Relaxed structures: Pmmn TaNi3(001) on Fm-3m K2Te(111)

4 cells of TaNi3(001) on 3 of K2Te(111), with [2-10] along [1-21]; the film is strained by +2.7% and −1.3% in the plane and −0.4% along its normal. The learned potential PET-MAD placed the film on the substrate, for up to three pairs of terminations. DFT then relaxed up to 6 Å on each side of the interface, with the rest of the substrate held and the rest of the film rigid, and the same atoms of each slab alone.

The interface (24 K, 72 Ni, 24 Ta and 12 Te atoms), relaxed in r2SCAN+rVV10:
132
Lattice="0 9.9585 0 -8.6243 -4.9793 0 0 0 43.2" pbc="T T F"
K -2.876 -1.657 7.085
K -5.751 3.322 7.085
K -0.001 3.322 7.085
Te -5.75 0.001 8.191
Te 0 0.001 8.191
Te -2.875 4.98 8.191
K -5.741 -3.311 9.404
K -8.616 1.669 9.404
K -2.867 1.669 9.404
K -5.75 0 11.738
K 0 0 11.738
K -2.875 4.979 11.738
Te -5.75 -3.32 12.911
Te -2.875 1.66 12.911
Te 0 6.639 12.911
K -2.875 -1.66 14.085
K -5.75 3.32 14.085
K 0 3.319 14.085
K -5.75 -3.32 16.432
K -2.875 1.66 16.432
K 0 6.639 16.432
Te -2.875 -1.66 17.606
Te -5.75 3.32 17.606
Te 0 3.32 17.606
K -5.75 0 18.78
K 0 0 18.78
K -2.875 4.979 18.78
K -0.009 3.314 21.413
K -2.837 -1.581 21.486
K -5.666 3.314 21.48
K -2.804 1.701 21.657
K -5.864 -3.237 21.817
K -8.615 1.521 21.826
Te -5.698 0.032 21.974
Te -8.54 4.848 22.125
Te -2.953 5.119 22.126
Ni -6.793 -0.595 24.29
Ni -4.629 0.659 24.304
Ni -6.808 4.409 24.279
Ni -4.599 5.59 24.295
Ni -2.469 6.855 24.279
Ni -0.341 8.17 24.294
Ni -2.486 1.894 24.441
Ni -0.304 3.155 24.397
Ni -4.645 3.128 24.948
Ni -6.767 -3.067 24.978
Ni -2.496 -0.595 24.95
Ni -0.297 5.648 24.982
Ta -4.625 -1.842 25.141
Ta -0.323 0.684 25.084
Ta -6.792 1.909 25.142
Ta -2.449 4.374 25.083
Ta -5.713 5.006 26.418
Ta -1.405 7.502 26.419
Ta -7.863 -1.211 26.459
Ta -3.565 1.271 26.476
Ni -5.712 0.031 26.604
Ni -1.397 2.523 26.649
Ni -7.877 3.779 26.599
Ni -3.55 6.243 26.599
Ni -7.861 -3.709 27.297
Ni -5.704 -2.461 27.31
Ni -3.554 -1.222 27.312
Ni -1.396 0.033 27.297
Ni -7.869 1.287 27.312
Ni -5.718 2.524 27.31
Ni -3.556 3.773 27.296
Ni -1.4 5.015 27.299
Ni -6.78 -0.593 28.732
Ni -4.646 0.655 28.737
Ni -2.471 1.897 28.744
Ni -0.326 3.147 28.741
Ni -6.796 4.394 28.725
Ni -4.627 5.626 28.724
Ni -2.482 6.878 28.725
Ni -0.32 8.124 28.724
Ni -6.79 -3.08 29.451
Ni -2.478 -0.591 29.451
Ni -4.634 3.144 29.451
Ni -0.322 5.633 29.451
Ta -4.633 -1.835 29.578
Ta -0.321 0.654 29.578
Ta -6.79 1.899 29.578
Ta -2.477 4.389 29.578
Ta -7.867 -1.213 30.924
Ta -3.555 1.276 30.924
Ta -5.711 5.011 30.924
Ta -1.399 7.5 30.924
Ni -5.712 0.033 31.049
Ni -1.4 2.522 31.049
Ni -7.868 3.767 31.049
Ni -3.556 6.256 31.049
Ni -7.864 -3.701 31.767
Ni -5.715 -2.459 31.767
Ni -3.552 -1.211 31.767
Ni -1.403 0.03 31.767
Ni -7.871 1.275 31.767
Ni -5.708 2.523 31.767
Ni -3.559 3.765 31.767
Ni -1.396 5.013 31.767
Ni -6.792 -0.591 33.198
Ni -4.63 0.658 33.197
Ni -2.48 1.899 33.198
Ni -0.317 3.148 33.197
Ni -6.786 4.392 33.197
Ni -4.636 5.633 33.198
Ni -2.474 6.882 33.197
Ni -0.324 8.123 33.198
Ni -6.789 -3.079 33.884
Ni -2.477 -0.59 33.884
Ni -4.633 3.145 33.884
Ni -0.321 5.635 33.884
Ta -4.634 -1.833 34.047
Ta -0.322 0.656 34.047
Ta -6.79 1.901 34.047
Ta -2.478 4.391 34.047
Ta -7.865 -1.213 35.375
Ta -3.553 1.277 35.375
Ta -5.709 5.011 35.375
Ta -1.397 7.501 35.375
Ni -5.711 0.033 35.519
Ni -1.399 2.523 35.519
Ni -7.867 3.767 35.519
Ni -3.555 6.257 35.519
Ni -7.88 -3.71 36.162
Ni -5.697 -2.45 36.161
Ni -3.568 -1.221 36.162
Ni -1.385 0.039 36.161
Ni -7.853 1.284 36.161
Ni -5.724 2.514 36.162
Ni -3.541 3.774 36.161
Ni -1.411 5.004 36.162

The strained slab of Pmmn TaNi3(001) alone (72 Ni and 24 Ta atoms), relaxed in r2SCAN+rVV10:
96
Lattice="0 9.9585 0 -8.6243 -4.9793 0 0 0 25.6" pbc="T T F"
Ni -6.795 -0.594 6.877
Ni -4.622 0.662 6.877
Ni -2.482 1.895 6.877
Ni -0.309 3.152 6.877
Ni -6.778 4.396 6.877
Ni -4.638 5.63 6.877
Ni -2.466 6.886 6.877
Ni -0.326 8.12 6.877
Ni -6.786 -3.078 7.475
Ni -2.474 -0.588 7.475
Ni -4.63 3.146 7.475
Ni -0.318 5.636 7.475
Ta -4.63 -1.833 7.697
Ta -0.318 0.656 7.697
Ta -6.786 1.901 7.697
Ta -2.474 4.39 7.697
Ta -7.864 -1.211 8.984
Ta -3.552 1.279 8.984
Ta -5.708 5.013 8.984
Ta -1.396 7.503 8.984
Ni -5.708 0.034 9.156
Ni -1.396 2.524 9.156
Ni -7.864 3.768 9.156
Ni -3.552 6.258 9.156
Ni -7.861 -3.703 9.853
Ni -5.711 -2.453 9.853
Ni -3.549 -1.213 9.853
Ni -1.399 0.036 9.853
Ni -7.867 1.281 9.853
Ni -5.705 2.521 9.853
Ni -3.555 3.771 9.853
Ni -1.393 5.011 9.853
Ni -6.782 -0.592 11.274
Ni -4.635 0.66 11.274
Ni -2.47 1.897 11.274
Ni -0.323 3.149 11.274
Ni -6.791 4.394 11.274
Ni -4.626 5.632 11.274
Ni -2.479 6.884 11.274
Ni -0.314 8.121 11.274
Ni -6.787 -3.078 12.001
Ni -2.475 -0.589 12.001
Ni -4.631 3.146 12.001
Ni -0.319 5.635 12.001
Ta -4.63 -1.834 12.127
Ta -0.318 0.656 12.127
Ta -6.786 1.901 12.127
Ta -2.474 4.39 12.127
Ta -7.864 -1.212 13.474
Ta -3.551 1.278 13.474
Ta -5.707 5.013 13.474
Ta -1.395 7.502 13.474
Ni -5.709 0.034 13.599
Ni -1.396 2.524 13.599
Ni -7.865 3.769 13.599
Ni -3.553 6.258 13.599
Ni -7.861 -3.699 14.317
Ni -5.712 -2.458 14.317
Ni -3.549 -1.21 14.317
Ni -1.399 0.032 14.317
Ni -7.868 1.277 14.317
Ni -5.705 2.525 14.317
Ni -3.555 3.767 14.317
Ni -1.393 5.014 14.317
Ni -6.788 -0.589 15.748
Ni -4.626 0.66 15.748
Ni -2.476 1.9 15.748
Ni -0.314 3.149 15.748
Ni -6.783 4.394 15.748
Ni -4.632 5.635 15.748
Ni -2.47 6.884 15.748
Ni -0.32 8.124 15.748
Ni -6.786 -3.077 16.434
Ni -2.474 -0.588 16.434
Ni -4.63 3.147 16.434
Ni -0.318 5.636 16.434
Ta -4.631 -1.831 16.597
Ta -0.319 0.658 16.597
Ta -6.787 1.903 16.597
Ta -2.475 4.393 16.597
Ta -7.862 -1.211 17.925
Ta -3.55 1.278 17.925
Ta -5.706 5.013 17.925
Ta -1.394 7.502 17.925
Ni -5.708 0.035 18.069
Ni -1.395 2.524 18.069
Ni -7.864 3.769 18.069
Ni -3.552 6.259 18.069
Ni -7.877 -3.708 18.712
Ni -5.694 -2.448 18.711
Ni -3.564 -1.219 18.712
Ni -1.382 0.041 18.711
Ni -7.85 1.286 18.711
Ni -5.721 2.516 18.712
Ni -3.538 3.776 18.711
Ni -1.408 5.005 18.712
